Relaxed structures from a DFT study of interstitial Na in HfZrO4 (P-1)

They can include metastable forms and reference structures, such as a clean host or a free molecule. Learned potentials proposed many of the starting structures, and made any amorphous part.

A periodic cell (Hf12NaO48Zr12, net moment 1 μB), relaxed in HSE06:
73
Lattice="-6.0065 5.1987 -5.2178 -6.0416 -5.2094 -5.2139 -3.3502 0.0228 10.493" pbc="T T T"
O -8.49 -0.859 -6.956
Zr -10.24 0.202 -6.683
Hf -7.352 -2.417 -6.244
Hf -7.321 2.796 -6.248
O -9.073 1.734 -5.98
O -10.909 -1.283 -5.284
O -6.27 1.248 -5.088
O -11.383 1.26 -5.051
O -6.257 -3.952 -5.042
O -8.102 -1.759 -4.353
O -8.08 3.455 -4.347
Hf -9.841 -2.824 -4.066
Hf -9.814 2.381 -4.079
Zr -6.927 -0.234 -3.667
Zr -12.042 -0.224 -3.646
O -8.644 0.85 -3.383
O -10.472 -1.348 -2.674
O -5.296 -1.34 -2.706
O -5.325 3.856 -2.668
O -5.786 1.339 -2.467
O -10.946 1.35 -2.453
O -5.828 -3.856 -2.432
O -7.629 -0.873 -1.754
O -2.474 -0.864 -1.726
O -12.747 -0.847 -1.723
O -7.627 4.336 -1.739
Zr -9.374 0.203 -1.473
Zr -4.221 0.227 -1.467
Zr -14.452 0.223 -1.405
Hf -6.46 -2.383 -1.032
Hf -6.442 2.807 -1.045
O -8.179 1.747 -0.786
O -8.19 -3.473 -0.749
O -3.042 1.727 -0.737
O -10.02 -1.284 -0.062
O -4.894 -1.27 -0.057
O -10.482 1.259 0.115
O -5.364 1.264 0.168
O -12.357 -1.725 0.878
O -7.215 -1.732 0.857
O -7.186 3.47 0.852
Hf -8.932 -2.826 1.143
Hf -8.936 2.416 1.095
Zr -11.129 -0.212 1.588
Zr -6.028 -0.229 1.603
Zr -0.9 -0.224 1.579
O -7.777 0.878 1.789
O -7.755 -4.332 1.878
O -12.925 0.806 1.88
O -2.615 0.87 1.86
O -9.599 -1.436 2.561
O -4.438 -1.345 2.564
O -9.479 3.875 2.604
O -10.247 1.476 2.672
O -10.041 -3.888 2.848
O -4.927 1.346 2.791
O -6.772 -0.863 3.483
Zr -8.708 0.259 3.521
Zr -3.342 0.229 3.759
Hf -5.563 -2.393 4.187
Hf -5.593 2.807 4.209
O -7.292 -3.448 4.516
O -7.317 1.767 4.479
O -9.148 -1.262 5.186
O -3.988 -1.258 5.188
O -9.113 3.956 5.219
O -4.47 1.251 5.426
Na -7.269 -0.161 5.487
O -6.233 -1.794 6.18
Hf -8.04 -2.863 6.436
Hf -8.031 2.456 6.389
Zr -4.985 -0.214 6.936
O -6.77 0.942 7.17

A periodic cell (Hf12NaO48Zr12, charge -1), relaxed in HSE06:
73
Lattice="-6.0065 5.1987 -5.2178 -6.0416 -5.2094 -5.2139 -3.3502 0.0228 10.493" pbc="T T T"
O -8.449 -0.841 -6.922
Zr -10.219 0.208 -6.692
Hf -7.344 -2.431 -6.235
Hf -7.295 2.783 -6.248
O -9.064 1.73 -5.966
O -10.902 -1.282 -5.284
O -6.284 1.241 -5.08
O -11.379 1.26 -5.057
O -6.257 -3.96 -5.042
O -8.108 -1.768 -4.339
O -8.082 3.467 -4.34
Hf -9.845 -2.824 -4.064
Hf -9.805 2.383 -4.085
Zr -6.924 -0.238 -3.667
Zr -12.041 -0.219 -3.648
O -8.641 0.853 -3.379
O -5.3 -1.352 -2.692
O -10.471 -1.342 -2.676
O -5.322 3.85 -2.663
O -5.783 1.333 -2.459
O -10.946 1.356 -2.466
O -5.837 -3.859 -2.43
O -7.626 -0.874 -1.752
O -2.474 -0.877 -1.73
O -12.735 -0.828 -1.722
O -7.627 4.33 -1.738
Zr -9.372 0.206 -1.468
Zr -4.219 0.216 -1.466
Zr -14.454 0.223 -1.409
Hf -6.465 -2.385 -1.027
Hf -6.435 2.805 -1.042
O -8.186 -3.485 -0.756
O -8.163 1.746 -0.787
O -3.048 1.722 -0.742
O -9.99 -1.279 -0.065
O -4.897 -1.272 -0.052
O -10.465 1.275 0.083
O -5.365 1.265 0.172
O -12.335 -1.758 0.905
O -7.224 -1.731 0.851
O -7.181 3.478 0.852
Hf -8.949 -2.832 1.142
Hf -8.941 2.425 1.089
Zr -11.055 -0.182 1.634
Zr -6.048 -0.228 1.614
Zr -0.899 -0.228 1.584
O -7.782 0.89 1.792
O -7.753 -4.324 1.88
O -12.934 0.809 1.892
O -2.617 0.87 1.86
O -9.537 -1.532 2.62
O -4.432 -1.342 2.564
O -10.344 1.576 2.616
O -9.449 3.903 2.596
O -4.925 1.353 2.798
O -10.07 -3.926 2.851
O -6.771 -0.874 3.462
Zr -8.803 0.246 3.468
Zr -3.344 0.231 3.757
Hf -5.571 -2.394 4.182
Hf -5.604 2.822 4.235
O -7.293 -3.45 4.514
O -7.329 1.812 4.468
O -9.163 -1.274 5.212
O -3.994 -1.255 5.185
O -9.107 3.959 5.224
Na -7.289 -0.139 5.422
O -4.474 1.244 5.424
O -6.256 -1.778 6.155
Hf -8.033 -2.869 6.435
Hf -8.003 2.461 6.378
Zr -5 -0.232 6.935
O -6.791 0.907 7.156

A periodic cell (Hf12NaO48Zr12, net moment 1 μB), relaxed in HSE06:
73
Lattice="-6.0065 5.1987 -5.2178 -6.0416 -5.2094 -5.2139 -3.3502 0.0228 10.493" pbc="T T T"
O -8.568 -0.884 -7.074
Zr -10.279 0.189 -6.747
Hf -7.402 -2.395 -6.37
O -9.032 1.724 -6.051
Hf -7.181 2.837 -6.129
O -10.923 -1.279 -5.327
O -6.349 -3.96 -5.174
O -11.374 1.258 -5.119
O -6.221 1.265 -5.071
O -8.113 -1.744 -4.435
O -8.065 3.455 -4.367
Hf -9.833 -2.828 -4.134
Hf -9.825 2.38 -4.145
Zr -12.051 -0.231 -3.688
Zr -6.938 -0.235 -3.695
O -8.641 0.871 -3.423
O -5.347 -1.39 -2.766
O -10.465 -1.358 -2.727
O -5.319 3.817 -2.686
O -5.852 -3.877 -2.518
O -5.813 1.312 -2.479
O -10.942 1.352 -2.493
O -7.656 -0.875 -1.811
O -2.449 -0.912 -1.78
O -12.744 -0.841 -1.764
O -7.626 4.33 -1.779
Zr -14.518 0.219 -1.536
Zr -9.38 0.234 -1.514
Zr -4.205 0.19 -1.538
Hf -6.474 -2.392 -1.104
Hf -6.459 2.793 -1.07
O -8.182 -3.47 -0.817
O -8.203 1.727 -0.792
O -3.063 1.728 -0.827
O -10.035 -1.256 -0.122
O -4.888 -1.285 -0.137
O -5.359 1.26 0.108
O -10.551 1.291 0.167
O -12.3 -1.799 0.848
O -7.208 -1.73 0.788
O -7.191 3.462 0.822
Hf -8.932 -2.809 1.074
Hf -8.946 2.417 1.116
Zr -11.169 -0.274 1.501
Zr -6.036 -0.212 1.503
Zr -0.882 -0.206 1.567
O -12.988 0.797 1.743
O -7.772 -4.344 1.781
O -7.767 0.882 1.806
O -2.615 0.868 1.798
Na -11.92 2.43 2.365
O -9.596 -1.32 2.48
O -4.463 -1.34 2.479
O -9.419 3.827 2.637
O -10.062 -3.796 2.714
O -4.936 1.345 2.71
O -10.074 1.358 2.799
O -6.778 -0.861 3.38
Zr -8.472 0.237 3.699
Zr -3.354 0.223 3.705
Hf -5.614 -2.356 4.135
Hf -5.563 2.806 4.122
O -7.349 -3.44 4.372
O -7.305 1.75 4.442
O -9.203 -1.252 5.088
O -4 -1.27 5.098
O -9.056 3.985 5.245
O -4.44 1.295 5.294
O -6.47 -1.669 5.932
Hf -8.188 -2.8 6.195
Hf -7.984 2.365 6.403
Zr -5.058 -0.192 6.775
O -6.852 0.856 7.085

A periodic cell (Hf12NaO48Zr12, charge +1), relaxed in DD-RSH-CAM:
73
Lattice="-6.0065 5.1987 -5.2178 -6.0416 -5.2094 -5.2139 -3.3502 0.0228 10.493" pbc="T T T"
O -8.585 -0.914 -7.099
Zr -10.274 0.19 -6.756
Hf -7.413 -2.401 -6.359
O -9.028 1.716 -6.052
Hf -7.213 2.84 -6.134
O -10.939 -1.28 -5.345
O -6.325 -3.946 -5.155
O -11.363 1.258 -5.113
O -6.225 1.279 -5.062
O -8.131 -1.719 -4.464
O -8.087 3.488 -4.401
Hf -9.833 -2.827 -4.129
Hf -9.824 2.378 -4.147
Zr -12.052 -0.229 -3.7
Zr -6.949 -0.231 -3.7
O -8.629 0.896 -3.4
O -5.369 -1.377 -2.772
O -10.499 -1.352 -2.736
O -5.344 3.831 -2.71
O -5.848 -3.875 -2.514
O -10.937 1.339 -2.476
O -5.781 1.311 -2.476
O -12.805 -0.897 -1.812
O -7.682 -0.9 -1.84
O -2.496 -0.925 -1.831
O -7.65 4.305 -1.807
Zr -14.487 0.228 -1.523
Zr -9.375 0.225 -1.515
Zr -4.212 0.189 -1.52
Hf -6.486 -2.389 -1.103
Hf -6.456 2.793 -1.084
O -8.187 -3.494 -0.783
O -8.19 1.705 -0.769
O -3.055 1.701 -0.8
O -10.058 -1.264 -0.13
O -4.907 -1.286 -0.139
O -5.353 1.263 0.126
O -10.53 1.297 0.197
O -12.335 -1.759 0.806
O -7.229 -1.704 0.764
O -7.204 3.484 0.792
Hf -8.921 -2.808 1.086
Hf -8.896 2.389 1.111
Zr -11.176 -0.288 1.5
Zr -6.031 -0.223 1.514
Zr -0.896 -0.201 1.56
O -7.748 -4.311 1.825
O -12.976 0.818 1.766
O -7.73 0.898 1.841
O -2.6 0.894 1.829
Na -11.851 2.407 2.333
O -9.62 -1.343 2.481
O -4.47 -1.349 2.485
O -9.584 3.86 2.529
O -10.063 -3.854 2.73
O -4.912 1.336 2.737
O -10.031 1.365 2.812
O -6.793 -0.9 3.372
Zr -8.467 0.23 3.711
Zr -3.342 0.219 3.705
Hf -5.602 -2.365 4.134
Hf -5.579 2.806 4.117
O -7.336 -3.461 4.421
O -7.29 1.71 4.471
O -9.197 -1.259 5.096
O -4.047 -1.256 5.125
O -9.075 3.981 5.197
O -4.455 1.291 5.342
O -6.419 -1.64 5.97
Hf -8.195 -2.802 6.234
Hf -7.999 2.384 6.39
Zr -5.116 -0.146 6.751
O -6.812 0.911 7.104

A periodic cell (Hf12NaO48Zr12, net moment 1 μB), relaxed in DD-RSH-CAM:
73
Lattice="-6.0065 5.1987 -5.2178 -6.0416 -5.2094 -5.2139 -3.3502 0.0228 10.493" pbc="T T T"
O -8.508 -0.884 -6.981
Zr -10.234 0.2 -6.679
Hf -7.326 2.787 -6.25
Hf -7.36 -2.416 -6.242
O -9.062 1.71 -5.961
O -10.923 -1.285 -5.292
O -6.262 1.254 -5.074
O -6.246 -3.952 -5.036
O -11.37 1.262 -5.041
O -8.12 -1.734 -4.377
O -8.094 3.481 -4.373
Hf -9.835 -2.823 -4.069
Hf -9.805 2.381 -4.083
Zr -6.934 -0.234 -3.67
Zr -12.048 -0.223 -3.646
O -8.627 0.874 -3.358
O -10.484 -1.344 -2.683
O -5.313 -1.339 -2.715
O -5.342 3.859 -2.678
O -5.768 1.338 -2.455
O -5.812 -3.857 -2.423
O -10.928 1.349 -2.444
O -7.642 -0.897 -1.776
O -2.485 -0.888 -1.755
O -7.641 4.312 -1.765
O -12.762 -0.87 -1.747
Zr -9.364 0.204 -1.472
Zr -4.214 0.222 -1.467
Zr -14.445 0.219 -1.404
Hf -6.465 -2.383 -1.028
Hf -6.448 2.807 -1.042
O -8.165 1.725 -0.764
O -8.173 -3.495 -0.725
O -3.028 1.7 -0.722
O -10.031 -1.28 -0.063
O -4.907 -1.274 -0.065
O -10.467 1.258 0.121
O -5.348 1.267 0.176
O -7.225 -1.711 0.848
O -7.2 3.496 0.832
O -12.366 -1.7 0.865
Hf -8.925 -2.826 1.14
Hf -8.931 2.418 1.091
Zr -11.147 -0.203 1.583
Zr -6.03 -0.224 1.603
Zr -0.911 -0.223 1.575
O -7.761 0.901 1.812
O -7.739 -4.305 1.905
O -12.915 0.826 1.903
O -2.599 0.896 1.886
O -9.634 -1.43 2.546
O -4.451 -1.343 2.556
O -9.491 3.878 2.598
O -10.247 1.464 2.669
O -4.907 1.346 2.802
O -10.031 -3.896 2.853
O -6.765 -0.869 3.48
Zr -8.697 0.252 3.526
Zr -3.331 0.229 3.763
Hf -5.566 -2.394 4.194
Hf -5.593 2.811 4.214
O -7.279 -3.471 4.532
O -7.298 1.768 4.505
O -9.163 -1.269 5.183
O -3.996 -1.262 5.179
O -9.124 3.949 5.211
O -4.452 1.253 5.436
Na -7.285 -0.157 5.491
O -6.244 -1.781 6.161
Hf -8.036 -2.864 6.434
Hf -8.026 2.457 6.384
Zr -4.993 -0.217 6.93
O -6.773 0.937 7.166

A periodic cell (Hf12NaO48Zr12, charge -1), relaxed in DD-RSH-CAM:
73
Lattice="-6.0065 5.1987 -5.2178 -6.0416 -5.2094 -5.2139 -3.3502 0.0228 10.493" pbc="T T T"
O -8.464 -0.861 -6.941
Zr -10.216 0.207 -6.69
Hf -7.348 -2.433 -6.234
Hf -7.303 2.782 -6.249
O -9.053 1.709 -5.945
O -10.914 -1.285 -5.292
O -6.277 1.245 -5.074
O -6.246 -3.96 -5.034
O -11.367 1.262 -5.046
O -8.123 -1.746 -4.363
O -8.097 3.492 -4.364
Hf -9.84 -2.824 -4.064
Hf -9.801 2.383 -4.084
Zr -6.928 -0.239 -3.67
Zr -12.045 -0.218 -3.647
O -8.623 0.877 -3.355
O -10.483 -1.337 -2.685
O -5.316 -1.35 -2.7
O -5.337 3.854 -2.673
O -5.768 1.332 -2.45
O -10.931 1.353 -2.457
O -5.825 -3.86 -2.421
O -7.639 -0.897 -1.773
O -2.489 -0.897 -1.758
O -7.642 4.308 -1.762
O -12.752 -0.852 -1.744
Zr -9.365 0.207 -1.466
Zr -4.216 0.214 -1.469
Zr -14.451 0.22 -1.411
Hf -6.468 -2.385 -1.024
Hf -6.437 2.806 -1.042
O -8.147 1.724 -0.764
O -8.17 -3.506 -0.732
O -3.036 1.697 -0.726
O -9.998 -1.278 -0.069
O -4.908 -1.275 -0.061
O -10.45 1.281 0.086
O -5.351 1.268 0.18
O -7.233 -1.711 0.84
O -7.192 3.502 0.83
O -12.343 -1.741 0.891
Hf -8.943 -2.833 1.144
Hf -8.936 2.429 1.087
Zr -11.06 -0.168 1.638
Zr -6.049 -0.226 1.617
Zr -0.905 -0.228 1.582
O -7.766 0.91 1.814
O -7.737 -4.301 1.905
O -12.925 0.832 1.918
O -2.601 0.893 1.883
O -9.556 -1.539 2.615
O -4.445 -1.34 2.558
O -10.335 1.577 2.622
O -9.464 3.909 2.588
O -4.907 1.352 2.808
O -10.062 -3.936 2.857
O -6.771 -0.882 3.458
Zr -8.798 0.231 3.46
Zr -3.336 0.231 3.76
Hf -5.573 -2.396 4.185
Hf -5.604 2.826 4.237
O -7.282 -3.472 4.532
O -7.316 1.805 4.487
O -9.175 -1.277 5.207
O -4.003 -1.259 5.177
O -9.118 3.955 5.215
Na -7.303 -0.137 5.42
O -4.458 1.247 5.432
O -6.266 -1.764 6.137
Hf -8.031 -2.869 6.436
Hf -8 2.462 6.374
Zr -5.005 -0.23 6.929
O -6.794 0.904 7.151

A periodic cell (Hf12NaO48Zr12, net moment 1 μB), relaxed in DD-RSH-CAM:
73
Lattice="-6.0065 5.1987 -5.2178 -6.0416 -5.2094 -5.2139 -3.3502 0.0228 10.493" pbc="T T T"
O -8.582 -0.909 -7.095
Zr -10.275 0.187 -6.75
Hf -7.405 -2.399 -6.37
Hf -7.188 2.84 -6.132
O -9.027 1.714 -6.048
O -10.935 -1.281 -5.337
O -6.336 -3.957 -5.165
O -11.359 1.259 -5.113
O -6.217 1.272 -5.066
O -8.127 -1.721 -4.459
O -8.077 3.477 -4.388
Hf -9.829 -2.828 -4.134
Hf -9.823 2.383 -4.149
Zr -12.052 -0.232 -3.691
Zr -6.946 -0.234 -3.698
O -8.627 0.894 -3.404
O -5.368 -1.388 -2.776
O -10.48 -1.356 -2.736
O -5.334 3.821 -2.693
O -5.843 -3.883 -2.51
O -10.926 1.348 -2.485
O -5.803 1.309 -2.47
O -12.757 -0.864 -1.789
O -7.674 -0.898 -1.838
O -2.465 -0.928 -1.795
O -7.643 4.307 -1.802
Zr -14.505 0.218 -1.533
Zr -9.373 0.234 -1.514
Zr -4.201 0.191 -1.534
Hf -6.479 -2.392 -1.105
Hf -6.464 2.792 -1.07
O -8.164 -3.494 -0.793
O -8.19 1.704 -0.768
O -3.05 1.708 -0.805
O -10.048 -1.256 -0.132
O -4.903 -1.287 -0.146
O -5.349 1.264 0.119
O -10.538 1.292 0.179
O -12.316 -1.779 0.823
O -7.224 -1.703 0.763
O -7.203 3.485 0.801
Hf -8.925 -2.809 1.075
Hf -8.942 2.422 1.117
Zr -11.176 -0.276 1.497
Zr -6.043 -0.213 1.503
Zr -0.887 -0.207 1.569
O -7.75 -4.32 1.806
O -12.976 0.81 1.765
O -7.751 0.908 1.834
O -2.599 0.892 1.822
Na -11.906 2.435 2.356
O -9.613 -1.317 2.471
O -4.48 -1.337 2.47
O -9.425 3.838 2.638
O -10.037 -3.801 2.727
O -4.921 1.341 2.718
O -10.064 1.363 2.804
O -6.797 -0.885 3.361
Zr -8.47 0.238 3.698
Zr -3.347 0.223 3.706
Hf -5.617 -2.359 4.136
Hf -5.565 2.803 4.122
O -7.335 -3.466 4.397
O -7.293 1.725 4.464
O -9.21 -1.256 5.082
O -4.01 -1.272 5.087
O -9.069 3.983 5.239
O -4.421 1.301 5.295
O -6.475 -1.676 5.927
Hf -8.185 -2.802 6.198
Hf -7.983 2.366 6.404
Zr -5.066 -0.187 6.775
O -6.849 0.877 7.108

A periodic cell (Hf12NaO48Zr12, charge +1), relaxed in HSE06:
73
Lattice="-6.0065 5.1987 -5.2178 -6.0416 -5.2094 -5.2139 -3.3502 0.0228 10.493" pbc="T T T"
O -8.543 -0.871 -6.988
Zr -10.264 0.226 -6.69
Hf -7.392 -2.384 -6.285
Hf -7.366 2.813 -6.259
O -9.077 1.731 -5.963
O -10.927 -1.258 -5.291
O -6.248 -3.938 -5.091
O -6.245 1.266 -5.055
O -11.396 1.288 -5.045
O -8.086 -1.727 -4.383
O -8.088 3.475 -4.367
Hf -9.836 -2.79 -4.094
Hf -9.807 2.392 -4.075
Zr -12.074 -0.185 -3.65
Zr -6.911 -0.223 -3.661
O -8.625 0.882 -3.363
O -10.493 -1.312 -2.693
O -5.339 -1.341 -2.691
O -5.322 3.872 -2.689
O -5.83 -3.843 -2.451
O -10.938 1.383 -2.413
O -5.807 1.357 -2.449
O -12.811 -0.866 -1.764
O -7.645 -0.872 -1.757
O -2.516 -0.861 -1.756
O -7.633 4.34 -1.765
Zr -9.345 0.234 -1.48
Zr -4.241 0.23 -1.479
Zr -14.524 0.171 -1.432
Hf -6.464 -2.373 -1.031
Hf -6.454 2.83 -1.045
O -8.216 -3.463 -0.799
O -3.06 1.751 -0.778
O -8.174 1.745 -0.734
O -10.061 -1.268 -0.107
O -4.914 -1.255 -0.055
O -10.445 1.28 0.216
O -5.362 1.281 0.159
O -12.337 -1.71 0.87
O -7.255 -1.721 0.879
O -7.179 3.49 0.862
Hf -9.08 -2.834 0.955
Hf -8.878 2.403 1.186
Zr -11.171 -0.203 1.609
Zr -6.012 -0.188 1.581
Zr -0.896 -0.204 1.555
O -2.616 0.886 1.82
O -7.801 -4.281 1.855
O -12.864 0.903 1.929
O -7.719 0.894 1.902
O -9.601 -1.338 2.514
O -4.425 -1.328 2.563
O -9.563 3.874 2.595
O -4.918 1.386 2.742
O -10.065 -3.828 2.781
O -10.036 1.372 2.829
Na -7.769 -2.376 2.978
O -6.65 -0.781 3.576
Zr -3.35 0.215 3.696
Zr -8.469 0.308 3.811
Hf -5.598 2.852 4.142
Hf -5.434 -2.373 4.308
O -7.321 1.805 4.489
O -7.207 -3.538 4.57
O -9.096 -1.273 5.133
O -3.945 -1.244 5.209
O -9.132 3.946 5.202
O -4.536 1.253 5.327
O -6.284 -1.733 6.141
Hf -8.032 -2.811 6.404
Hf -8.024 2.428 6.415
Zr -5.148 -0.201 6.843
O -6.852 0.901 7.104

A periodic cell (Hf12NaO48Zr12, charge +1), relaxed in DD-RSH-CAM:
73
Lattice="-6.0065 5.1987 -5.2178 -6.0416 -5.2094 -5.2139 -3.3502 0.0228 10.493" pbc="T T T"
O -8.557 -0.895 -7.017
Zr -10.258 0.223 -6.689
Hf -7.395 -2.389 -6.284
Hf -7.367 2.811 -6.257
O -9.062 1.705 -5.942
O -10.937 -1.26 -5.303
O -6.237 -3.938 -5.079
O -11.383 1.289 -5.037
O -6.233 1.265 -5.043
O -8.099 -1.703 -4.405
O -8.102 3.496 -4.389
Hf -9.835 -2.791 -4.095
Hf -9.802 2.393 -4.074
Zr -12.076 -0.189 -3.656
Zr -6.915 -0.222 -3.66
O -8.609 0.902 -3.336
O -10.506 -1.309 -2.699
O -5.352 -1.337 -2.702
O -5.335 3.876 -2.699
O -5.813 -3.847 -2.439
O -10.921 1.38 -2.407
O -5.79 1.354 -2.44
O -12.828 -0.88 -1.784
O -7.66 -0.892 -1.775
O -2.535 -0.886 -1.782
O -7.646 4.319 -1.789
Zr -9.341 0.234 -1.475
Zr -4.239 0.23 -1.473
Zr -14.527 0.171 -1.427
Hf -6.465 -2.373 -1.03
Hf -6.455 2.828 -1.045
O -8.202 -3.484 -0.775
O -3.045 1.727 -0.755
O -8.16 1.723 -0.713
O -10.065 -1.275 -0.111
O -4.925 -1.259 -0.063
O -10.442 1.282 0.22
O -5.351 1.284 0.167
O -12.349 -1.686 0.849
O -7.195 3.509 0.84
O -7.26 -1.713 0.877
Hf -9.075 -2.834 0.959
Hf -8.878 2.401 1.183
Zr -0.9 -0.205 1.55
Zr -11.174 -0.202 1.605
Zr -6.014 -0.186 1.575
O -2.598 0.908 1.845
O -7.786 -4.271 1.877
O -12.848 0.924 1.946
O -7.704 0.913 1.924
O -9.612 -1.336 2.509
O -4.437 -1.323 2.557
O -9.577 3.88 2.587
O -10.053 -3.832 2.788
O -10.023 1.369 2.837
O -4.903 1.382 2.751
Na -7.791 -2.378 2.988
O -6.664 -0.792 3.55
Zr -3.344 0.214 3.694
Zr -8.465 0.319 3.819
Hf -5.599 2.855 4.141
Hf -5.437 -2.374 4.304
O -7.302 1.787 4.511
O -7.21 -3.536 4.569
O -9.109 -1.272 5.122
O -3.957 -1.246 5.2
O -9.143 3.943 5.192
O -4.523 1.254 5.333
O -6.297 -1.712 6.116
Hf -8.031 -2.811 6.402
Hf -8.022 2.429 6.413
Zr -5.153 -0.201 6.844
O -6.836 0.922 7.129
